Relaxed surfaces of VCu4Se4 (P-43m)

Miller indices refer to the conventional cell with roughly a = 5.6 Å. A slab's termination, or an adsorbate's site, needn't be the most stable one. Unless it was free, the lattice is the bulk crystal's, which may come from another functional.

A (100) slab (16 Cu, 16 Se and 4 V atoms), relaxed in r2SCAN with the first 12 atoms held:
36
Lattice="7.8888 0 0 0 7.8888 0 0 0 25.7164" pbc="T T F"
Se 0 1.97 11.462
Se 3.944 1.974 11.462
Se 0 5.919 11.462
Se 3.944 5.914 11.462
Cu 0 0 12.858
Cu 3.944 0 12.858
Cu 0 3.944 12.858
Cu 3.944 3.944 12.858
Se 1.97 0 14.254
Se 5.919 0 14.254
Se 1.974 3.944 14.254
Se 5.914 3.944 14.254
Se 1.818 0 8.553
Se 6.071 0 8.553
Se 2.126 3.944 8.553
Se 5.762 3.944 8.553
Cu 3.944 0 9.618
Cu 0 3.944 9.618
Cu 1.972 1.972 9.946
Cu 5.917 1.972 9.946
Cu 1.972 5.917 9.946
Cu 5.917 5.917 9.946
V 0 0 10.105
V 3.944 3.944 10.105
V 0 0 15.594
V 3.944 3.944 15.594
Cu 1.972 1.972 15.701
Cu 5.917 1.972 15.701
Cu 1.972 5.917 15.701
Cu 5.917 5.917 15.701
Se 0 1.96 17.075
Se 3.944 1.984 17.075
Se 0 5.929 17.075
Se 3.944 5.904 17.075
Cu 0 0 18.219
Cu 3.944 3.944 18.219

A (100) slab (16 Cu, 16 Se and 4 V atoms), relaxed in r2SCAN with the first 18 atoms held:
36
Lattice="7.8888 0 0 0 7.8888 0 0 0 24.3202" pbc="T T F"
Se 0 1.97 10.066
Se 3.944 1.974 10.066
Se 0 5.919 10.066
Se 3.944 5.914 10.066
Cu 0 0 11.462
Cu 3.944 0 11.462
Cu 0 3.944 11.462
Cu 3.944 3.944 11.462
Se 1.97 0 12.858
Se 5.919 0 12.858
Se 1.974 3.944 12.858
Se 5.914 3.944 12.858
V 0 0 14.251
Cu 1.972 1.972 14.251
Cu 5.917 1.972 14.251
V 3.944 3.944 14.251
Cu 1.972 5.917 14.251
Cu 5.917 5.917 14.251
Se 1.828 0 7.328
Se 6.061 0 7.328
Se 2.116 3.944 7.328
Se 5.773 3.944 7.328
V 0 0 8.696
Cu 1.972 1.973 8.667
Cu 5.916 1.973 8.667
V 3.944 3.944 8.697
Cu 1.972 5.916 8.667
Cu 5.916 5.916 8.667
Cu 3.944 0 14.364
Cu 0 3.944 14.364
Se 0 1.959 15.802
Se 3.944 1.986 15.802
Se 0 5.93 15.802
Se 3.944 5.903 15.802
Cu 0 0 16.943
Cu 3.944 3.944 16.943

A (111) slab (16 Cu, 16 Se and 4 V atoms, net moment 0.7 μB), relaxed in r2SCAN with the first 18 atoms held:
36
Lattice="7.8888 0 0 -3.9444 6.8319 0 0 0 25.832" pbc="T T F"
V 3.944 2.277 10.501
Se 0 0 11.309
Se 3.944 0.003 11.305
Se 1.974 3.415 11.305
Se 5.914 3.415 11.305
Cu 1.972 1.139 12.111
Cu 5.917 1.139 12.111
Cu 0 4.555 12.111
Cu 3.944 4.555 12.111
V 0 0 13.721
Se 1.97 1.137 14.525
Se 5.919 1.137 14.525
Se 0 4.555 14.529
Se 3.944 4.557 14.525
Cu 0 2.277 15.331
Cu 3.944 2.277 15.331
Cu -1.972 5.693 15.331
Cu 1.972 5.693 15.331
V 0 4.555 7.475
Se 0 2.282 8.021
Se -1.968 5.691 8.021
Se 1.968 5.691 8.021
Se 3.944 2.277 8.158
Cu 0 0 8.799
Cu 3.944 0.008 8.888
Cu 1.979 3.412 8.888
Cu 5.91 3.412 8.888
Cu 0 0 16.757
V 0 4.555 16.959
Se 0 2.237 17.792
Se 3.944 2.277 17.804
Se -2.007 5.713 17.792
Se 2.007 5.713 17.792
Cu 3.944 0.037 17.974
Cu 2.005 3.397 17.974
Cu 5.884 3.397 17.974

A (311) slab (32 Cu, 32 Se and 8 V atoms, net moment 1.9 μB), relaxed in r2SCAN with the first 35 atoms held:
72
Lattice="7.8888 0 0 -3.9444 13.082 0 0 0 29.697" pbc="T T F"
Cu 1.972 2.973 12.326
Cu 5.917 2.973 12.326
Cu 0 9.514 12.326
Cu 3.944 9.514 12.326
Se 1.974 0.595 12.745
Se 5.914 0.595 12.745
Se 0 7.133 12.747
Se 3.944 7.137 12.749
V 0 4.757 13.167
Cu 0 0 14.008
Cu 3.944 0 14.008
Cu -1.972 6.541 14.008
Cu 1.972 6.541 14.008
Se 1.97 4.163 14.427
Se 5.919 4.163 14.427
Se 0 10.705 14.43
Se 3.944 10.701 14.429
V 3.944 8.325 14.848
Cu 0 3.568 15.689
Cu 3.944 3.568 15.689
Cu -1.972 10.109 15.689
Cu 1.972 10.109 15.689
Se 0 1.191 16.112
Se 3.944 1.187 16.11
Se -1.974 7.731 16.108
Se 1.974 7.731 16.108
V 0 11.893 16.53
Cu 1.972 0.595 17.371
Cu 5.917 0.595 17.371
Cu 0 7.136 17.371
Cu 3.944 7.136 17.371
Se 0 4.754 17.792
Se 3.944 4.758 17.794
Se -1.97 11.299 17.79
Se 1.97 11.299 17.79
Se 0 9.446 7.487
Se 3.944 9.651 7.781
V 0 7.199 8.293
Cu -1.975 8.946 8.903
Cu 1.975 8.946 8.903
Se 3.944 12.983 9.199
Se 3.944 0.142 9.3
Se 1.989 6.525 9.304
Se 5.899 6.525 9.304
Cu 0 10.843 9.393
V 3.944 10.714 9.783
Cu -1.97 12.522 10.541
Cu 1.97 12.522 10.541
Cu 3.944 5.945 10.576
Cu 0 5.965 10.655
Se -1.999 10.146 11.043
Se 1.999 10.146 11.043
Se 0 3.594 11.076
Se 3.944 3.577 11.057
Cu 0 1.095 11.282
V 3.944 1.265 11.39
Cu 3.944 9.782 17.524
V 0 2.4 18.167
Cu 0 10.316 18.557
Cu 1.962 4.112 19.082
Cu 5.927 4.112 19.082
Se 1.963 1.744 19.485
Se 5.925 1.744 19.485
Se 3.944 8.294 19.543
Se 0 8.29 19.553
V 3.944 5.864 19.91
Cu -1.93 7.375 20.297
Cu 1.93 7.375 20.297
Cu 0 1.229 20.503
Se 1.967 5.228 21.228
Se 5.922 5.228 21.228
Cu 3.944 4.791 22.272

A (211) slab (40 Cu, 40 Se and 10 V atoms), relaxed in r2SCAN with the first 36 atoms held:
90
Lattice="7.8888 0 0 0 19.3234 0 0 0 24.8078" pbc="T T F"
Se 1.97 2.416 10.695
Se 5.919 2.416 10.695
Cu 1.972 4.831 10.696
Cu 5.917 4.831 10.696
Se 1.97 12.078 10.695
Se 5.919 12.078 10.695
Cu 1.972 14.493 10.696
Cu 5.917 14.493 10.696
Cu 0 1.61 11.835
Cu 3.944 1.61 11.835
V 3.944 6.441 11.835
Se 0 8.858 11.837
Se 3.944 8.854 11.835
Cu 0 11.272 11.835
Cu 3.944 11.272 11.835
V 3.944 16.103 11.835
Se 0 18.519 11.837
Se 3.944 18.515 11.835
Se 1.974 5.637 12.972
Se 5.914 5.637 12.972
Cu 1.972 8.051 12.973
Cu 5.917 8.051 12.973
Se 1.974 15.299 12.972
Se 5.914 15.299 12.972
Cu 1.972 17.713 12.973
Cu 5.917 17.713 12.973
V 0 0 14.112
Se 0 2.413 14.112
Se 3.944 2.416 14.115
Cu 0 4.831 14.112
Cu 3.944 4.831 14.112
V 0 9.662 14.112
Se 0 12.074 14.112
Se 3.944 12.078 14.115
Cu 0 14.493 14.112
Cu 3.944 14.493 14.112
Se 3.944 2.46 6.995
Se 3.944 12.122 6.995
Se 0 2.59 7.197
Se 0 12.252 7.197
V 3.944 0.112 7.423
V 3.944 9.773 7.423
Cu 0 4.848 7.523
Cu 0 14.51 7.523
Cu 1.967 1.726 8.271
Cu 5.921 1.726 8.271
Se 1.963 8.922 8.306
Se 5.926 8.922 8.306
Cu 1.967 11.388 8.271
Cu 5.921 11.388 8.271
Se 1.963 18.584 8.306
Se 5.926 18.584 8.306
Cu 3.944 3.183 9.266
Cu 3.944 12.845 9.266
Cu 3.944 8.101 9.542
Cu 0 8.211 9.469
Cu 3.944 17.762 9.542
Cu 0 17.873 9.469
V 0 3.247 9.561
Se 3.944 5.675 9.568
Se 0 5.771 9.608
V 0 12.909 9.561
Se 3.944 15.337 9.568
Se 0 15.433 9.608
Cu 3.944 7.42 14.702
Cu 3.944 17.081 14.702
Cu 1.957 1.617 15.254
Cu 5.931 1.617 15.254
Se 1.978 8.854 15.263
Se 5.911 8.854 15.263
Cu 1.957 11.279 15.254
Cu 5.931 11.279 15.254
Se 1.978 18.516 15.263
Se 5.911 18.516 15.263
Cu 0 7.779 15.847
Cu 0 17.44 15.847
V 3.944 3.1 16.406
Se 3.944 5.555 16.425
V 3.944 12.762 16.406
Se 3.944 15.216 16.425
Se 0 5.611 16.464
Se 0 15.272 16.464
Cu 1.911 4.518 16.945
Cu 5.978 4.518 16.945
Cu 1.911 14.18 16.945
Cu 5.978 14.18 16.945
Se 2.1 2.299 17.526
Se 5.788 2.299 17.526
Se 2.1 11.961 17.526
Se 5.788 11.961 17.526
